Relaxed surfaces of YNbTa2O6 (Cmcm)

Miller indices refer to the conventional cell with roughly a = 8.7 Å, b = 5.0 Å, c = 11.6 Å. A slab's termination, or an adsorbate's site, needn't be the most stable one. Unless it was free, the lattice is the bulk crystal's, which may come from another functional.

A (001) slab (4 Nb, 24 O, 8 Ta and 4 Y atoms), relaxed in r2SCAN:
40
Lattice="5.0382 0 0 -0.0135 8.7343 0 0 0 26.8605" pbc="T T F"
Y 0.005 8.728 7.932
O 1.692 0.045 9.208
O 4.208 1.433 9.202
O 4.151 7.316 9.202
O 1.63 2.919 9.306
O 4.18 4.42 9.305
O 1.667 5.842 9.308
Nb 3.341 2.936 10.508
Ta 0.796 4.391 10.503
Ta 3.333 5.842 10.509
Ta 3.32 0.024 10.567
Ta 0.849 1.521 10.566
Nb 0.837 7.266 10.567
O 1.658 2.969 11.846
O 4.166 4.413 11.834
O 1.695 5.782 11.847
O 1.649 0.048 11.869
O 4.205 1.433 11.851
O 4.152 7.323 11.851
Y 5.018 -0.001 13.445
Y 2.532 4.368 13.416
O 0.855 1.398 15.014
O 3.345 2.934 15.009
O 0.864 4.319 14.992
O 3.385 5.778 15.01
O 0.804 7.32 15.014
O 3.371 8.688 15.026
Ta 1.663 2.846 16.294
Ta 4.23 4.343 16.294
Nb 1.662 5.835 16.294
Nb 4.21 1.431 16.352
Ta 4.204 7.259 16.351
Ta 1.703 8.71 16.357
O 0.883 1.448 17.554
O 0.832 7.259 17.553
O 3.357 8.682 17.555
O 3.343 2.934 17.659
O 0.82 4.322 17.652
O 3.386 5.786 17.658
Y 2.494 4.373 18.928

A (010) slab (10 Nb, 60 O, 20 Ta and 10 Y atoms), relaxed in r2SCAN:
100
Lattice="8.7226 0 0 0 11.5605 0 0 0 28.7383" pbc="T T F"
Nb 0 2.89 7.747
Ta 2.892 2.89 7.841
Ta 5.831 2.89 7.841
O 4.361 1.643 8.452
O 4.361 4.138 8.452
O 1.446 1.549 8.572
O 7.277 1.549 8.572
O 1.446 4.231 8.572
O 7.277 4.231 8.572
Y 0 5.81 9.578
Y 0 11.53 9.578
O 1.41 7.376 10.133
O 7.312 7.376 10.133
O 1.41 9.965 10.133
O 7.312 9.965 10.133
Nb 4.361 2.89 10.225
O 4.361 7.382 10.235
O 4.361 9.959 10.235
Ta 1.489 2.89 10.259
Ta 7.233 2.89 10.259
Ta 2.89 8.67 10.868
Ta 5.832 8.67 10.868
O 0 1.594 11.04
O 0 4.186 11.04
Nb 0 8.67 10.961
O 2.889 1.584 11.12
O 5.834 1.584 11.12
O 2.889 4.196 11.12
O 5.834 4.196 11.12
Y 4.361 5.795 11.787
Y 4.361 11.545 11.787
O 2.901 7.388 12.552
O 5.822 7.388 12.552
O 2.901 9.953 12.552
O 5.822 9.953 12.552
O 0 7.367 12.679
O 0 9.974 12.679
Nb 0 2.89 12.766
Ta 2.894 2.89 12.79
Ta 5.828 2.89 12.79
Ta 1.48 8.67 13.432
Ta 7.242 8.67 13.432
O 4.361 1.577 13.537
O 4.361 4.203 13.537
Nb 4.361 8.67 13.458
O 1.458 1.579 13.64
O 7.265 1.579 13.64
O 1.458 4.202 13.64
O 7.265 4.202 13.64
Y 0 0 14.369
Y 0 5.78 14.369
O 1.458 7.359 15.098
O 7.265 7.359 15.098
O 1.458 9.982 15.098
O 7.265 9.982 15.098
O 4.361 7.357 15.202
O 4.361 9.983 15.202
Ta 1.48 2.89 15.306
Nb 4.361 2.89 15.281
Ta 7.242 2.89 15.306
Ta 2.894 8.67 15.949
Ta 5.828 8.67 15.949
Nb 0 8.67 15.972
O 0 1.587 16.06
O 0 4.194 16.06
O 2.901 1.608 16.186
O 5.822 1.608 16.186
O 2.901 4.173 16.186
O 5.822 4.173 16.186
Y 4.361 0.015 16.952
Y 4.361 5.765 16.952
O 2.889 7.365 17.618
O 5.834 7.365 17.618
O 2.889 9.976 17.618
O 5.834 9.976 17.618
O 0 7.374 17.698
O 0 9.966 17.698
Nb 0 2.89 17.777
Ta 2.89 2.89 17.87
Ta 5.832 2.89 17.87
O 4.361 1.602 18.503
O 4.361 4.179 18.503
Ta 1.489 8.67 18.48
Nb 4.361 8.67 18.513
Ta 7.233 8.67 18.48
O 1.41 1.595 18.606
O 7.312 1.595 18.606
O 1.41 4.185 18.606
O 7.312 4.185 18.606
Y 0 0.03 19.16
Y 0 5.75 19.16
O 1.446 7.329 20.167
O 7.277 7.329 20.167
O 1.446 10.011 20.167
O 7.277 10.011 20.167
O 4.361 7.423 20.287
O 4.361 9.918 20.287
Ta 2.892 8.67 20.898
Ta 5.831 8.67 20.898
Nb 0 8.67 20.992

A (310) slab (10 Nb, 60 O, 20 Ta and 10 Y atoms), relaxed in r2SCAN:
100
Lattice="8.7343 0 0 0 11.5605 0 0 0 28.8056" pbc="T T F"
Ta 2.922 8.67 7.83
Nb 5.803 8.67 7.806
Ta 8.712 8.67 7.803
O 1.393 7.337 8.529
O 4.306 7.412 8.53
O 4.306 9.929 8.53
O 1.393 10.004 8.529
O 7.353 7.322 8.572
O 7.353 10.019 8.572
Y 0.026 0.03 9.635
Y 0.026 5.751 9.635
O 1.412 1.594 10.213
O 7.382 1.613 10.213
O 1.412 4.186 10.213
O 7.382 4.168 10.213
Ta 4.353 8.67 10.215
O 4.44 1.591 10.303
O 4.44 4.189 10.303
Nb 1.469 8.67 10.259
Ta 7.243 8.67 10.251
Nb 2.952 2.89 10.938
Ta 5.873 2.89 10.948
Ta 0.051 2.89 11.039
O 2.946 7.369 11.118
O 5.8 7.373 11.062
O 8.694 7.368 11.096
O 2.946 9.972 11.118
O 5.8 9.968 11.062
O 8.694 9.973 11.096
Y 4.387 0.015 11.843
Y 4.387 5.765 11.843
O 5.826 1.608 12.634
O 5.826 4.172 12.634
O 0.072 1.585 12.713
O 2.978 1.606 12.673
O 0.072 4.196 12.713
O 2.978 4.174 12.673
Ta 2.898 8.67 12.784
Nb 5.827 8.67 12.78
Ta 8.725 8.67 12.763
Ta 1.532 2.89 13.506
Ta 4.416 2.89 13.534
Nb 7.306 2.89 13.51
O 1.429 7.36 13.585
O 4.338 7.36 13.586
O 7.321 7.359 13.634
O 1.429 9.98 13.585
O 4.338 9.981 13.586
O 7.321 9.982 13.634
Y 0.023 0 14.403
Y 0.023 5.78 14.403
O 1.46 1.579 15.172
O 4.443 1.58 15.219
O 7.352 1.58 15.221
O 1.46 4.202 15.172
O 4.443 4.201 15.219
O 7.352 4.2 15.221
Nb 1.476 8.67 15.296
Ta 4.366 8.67 15.271
Ta 7.249 8.67 15.299
Ta 0.056 2.89 16.042
Nb 2.954 2.89 16.025
Ta 5.883 2.89 16.022
O 5.803 7.386 16.133
O 8.709 7.365 16.092
O 5.803 9.954 16.133
O 8.709 9.976 16.092
O 2.955 7.388 16.172
O 2.955 9.953 16.172
Y 4.394 5.796 16.963
Y 4.394 11.545 16.963
O 0.088 1.588 17.709
O 2.982 1.592 17.743
O 5.835 1.589 17.688
O 0.088 4.192 17.709
O 2.982 4.188 17.743
O 5.835 4.191 17.688
Ta 8.73 8.67 17.767
Ta 2.908 8.67 17.858
Nb 5.829 8.67 17.867
Nb 7.312 2.89 18.547
O 4.341 7.371 18.503
O 4.341 9.969 18.503
Ta 1.538 2.89 18.554
Ta 4.429 2.89 18.591
O 1.399 7.393 18.592
O 7.369 7.374 18.592
O 1.399 9.948 18.592
O 7.369 9.967 18.592
Y 0.021 5.81 19.171
Y 0.021 11.531 19.171
O 1.428 1.541 20.234
O 1.428 4.239 20.234
O 4.476 1.631 20.276
O 7.388 1.557 20.277
O 4.476 4.149 20.276
O 7.388 4.224 20.277
Ta 0.069 2.89 21.002
Nb 2.978 2.89 21
Ta 5.859 2.89 20.976

A (312) slab (10 Nb, 60 O, 20 Ta and 10 Y atoms), relaxed in r2SCAN:
100
Lattice="8.7343 0 0 -0.0078 12.6107 0 0 0 27.3073" pbc="T T F"
O 4.295 7.745 7.672
O 4.375 11.652 8.278
O 7.353 11.81 8.266
Ta 8.728 6.57 8.698
Ta 2.899 6.651 8.687
Nb 5.81 6.656 8.666
O 1.417 5.087 8.862
O 7.342 5.061 8.897
O 4.321 5.203 8.863
O 1.379 1.399 9.082
Y 4.38 9.591 9.082
O 4.437 1.457 9.244
Y 0.034 3.108 9.237
O 7.35 1.51 9.287
Ta 5.868 0.004 9.362
Ta 8.699 12.513 9.435
Nb 2.938 12.577 9.387
O 1.432 7.529 9.874
O 7.316 7.504 9.914
O 4.324 7.531 10.092
O 2.97 10.697 10.447
O 5.796 10.74 10.405
O 0.041 10.692 10.46
Ta 4.353 5.637 10.936
Nb 1.47 5.609 10.971
Ta 7.244 5.605 10.961
O 2.953 4.073 11.219
O 5.788 4.098 11.175
O 8.699 4.072 11.205
Y 4.39 2.284 11.263
O 5.797 0.492 11.431
Y 0.003 8.598 11.364
O 0.072 0.472 11.492
O 2.953 0.477 11.46
Ta 1.509 11.564 11.707
Ta 4.393 11.569 11.748
Nb 7.277 11.576 11.725
O 5.793 6.469 12.242
O 8.693 6.484 12.23
O 2.95 6.446 12.293
O 1.435 9.698 12.722
O 4.422 9.695 12.766
O 7.326 9.691 12.765
Ta 2.895 4.581 13.276
Nb 5.83 4.588 13.274
Ta 8.726 4.607 13.256
O 1.42 3.064 13.492
O 4.341 3.066 13.49
O 7.327 3.051 13.542
Y 0.016 1.273 13.654
Y 4.379 7.578 13.654
O 1.43 12.105 13.765
O 4.417 12.091 13.818
O 7.337 12.093 13.815
Nb 2.928 10.569 14.033
Ta 5.863 10.576 14.032
Ta 0.032 10.55 14.051
O 1.432 5.466 14.542
O 4.335 5.462 14.541
O 7.323 5.459 14.585
O 5.808 8.71 15.014
O 0.064 8.673 15.077
O 2.965 8.688 15.065
Nb 1.48 3.581 15.582
Ta 4.365 3.588 15.559
Ta 7.248 3.593 15.601
O 5.813 2.069 15.847
O 8.694 2.074 15.816
O 2.968 2.054 15.877
Y 0.021 6.559 15.943
Y 4.376 0.262 16.044
O 0.059 11.085 16.102
O 2.97 11.059 16.132
O 5.805 11.084 16.088
Nb 7.288 9.548 16.336
Ta 1.513 9.552 16.346
Ta 4.405 9.519 16.371
O 8.716 4.465 16.847
O 2.962 4.416 16.903
O 5.788 4.46 16.86
O 4.433 7.626 17.216
O 7.326 7.628 17.433
O 1.442 7.653 17.394
Ta 2.898 2.542 17.945
Ta 0.058 2.644 17.873
Nb 5.82 2.58 17.92
O 1.415 1.037 18.021
O 4.329 1.09 18.063
Y 8.724 12.049 18.07
O 7.387 1.148 18.226
Y 4.378 5.566 18.225
O 4.437 9.954 18.444
O 1.415 10.095 18.411
O 7.341 10.07 18.446
Nb 2.948 8.501 18.641
Ta 5.859 8.506 18.62
Ta 0.03 8.587 18.61
O 1.404 3.347 19.041
O 4.383 3.505 19.03
O 4.463 7.412 19.636

A (001) slab (8 Nb, 48 O, 16 Ta and 8 Y atoms), relaxed in r2SCAN with the first 42 atoms held:
80
Lattice="5.0382 0 0 -0.0135 8.7343 0 0 0 38.421" pbc="T T F"
Y 0 0 13.43
Y 2.512 4.367 13.43
O 0.866 1.406 15.01
O 3.337 2.941 15.01
O 0.862 4.318 15.01
O 3.378 5.773 15.01
O 0.811 7.308 15.01
O 3.374 8.685 15.01
Nb 4.2 1.449 16.32
Ta 1.678 2.869 16.32
Ta 4.227 4.343 16.32
Nb 1.674 5.816 16.32
Ta 4.19 7.236 16.32
Ta 1.701 8.711 16.32
O 0.866 1.406 17.631
O 3.337 2.941 17.631
O 0.862 4.318 17.631
O 3.378 5.773 17.631
O 0.811 7.308 17.631
O 3.374 8.685 17.631
Y 0 0 19.21
Y 2.512 4.367 19.21
O 1.65 0.049 20.79
O 4.214 1.426 20.79
O 1.647 2.961 20.79
O 4.163 4.417 20.79
O 1.688 5.793 20.79
O 4.159 7.329 20.79
Ta 3.324 0.024 22.101
Ta 0.834 1.498 22.101
Nb 3.351 2.918 22.101
Ta 0.798 4.391 22.101
Ta 3.347 5.865 22.101
Nb 0.825 7.285 22.101
O 1.65 0.049 23.411
O 4.214 1.426 23.411
O 1.647 2.961 23.411
O 4.163 4.417 23.411
O 1.688 5.793 23.411
O 4.159 7.329 23.411
Y 0 0 24.991
Y 2.512 4.367 24.991
Y 0.006 8.727 7.939
O 1.694 0.044 9.213
O 4.209 1.433 9.208
O 4.152 7.314 9.209
O 1.63 2.92 9.317
O 4.179 4.419 9.318
O 1.667 5.839 9.318
Nb 3.341 2.937 10.52
Ta 0.797 4.39 10.516
Ta 3.333 5.84 10.521
Ta 3.323 0.023 10.572
Ta 0.85 1.521 10.572
Nb 0.838 7.265 10.573
O 4.162 4.412 11.849
O 1.656 0.047 11.876
O 4.208 1.432 11.86
O 1.656 2.965 11.858
O 1.692 5.784 11.859
O 4.154 7.324 11.86
O 0.857 4.32 26.545
O 0.857 1.402 26.563
O 3.343 2.936 26.561
O 3.383 5.778 26.561
O 0.806 7.317 26.562
O 3.375 8.689 26.572
Ta 1.662 2.846 27.849
Ta 4.228 4.344 27.849
Nb 1.661 5.836 27.848
Nb 4.21 1.431 27.901
Ta 4.204 7.261 27.9
Ta 1.702 8.711 27.905
O 0.883 1.447 29.104
O 0.832 7.262 29.103
O 3.358 8.683 29.103
O 3.341 2.934 29.213
O 0.818 4.323 29.208
O 3.385 5.788 29.212
Y 2.493 4.374 30.482
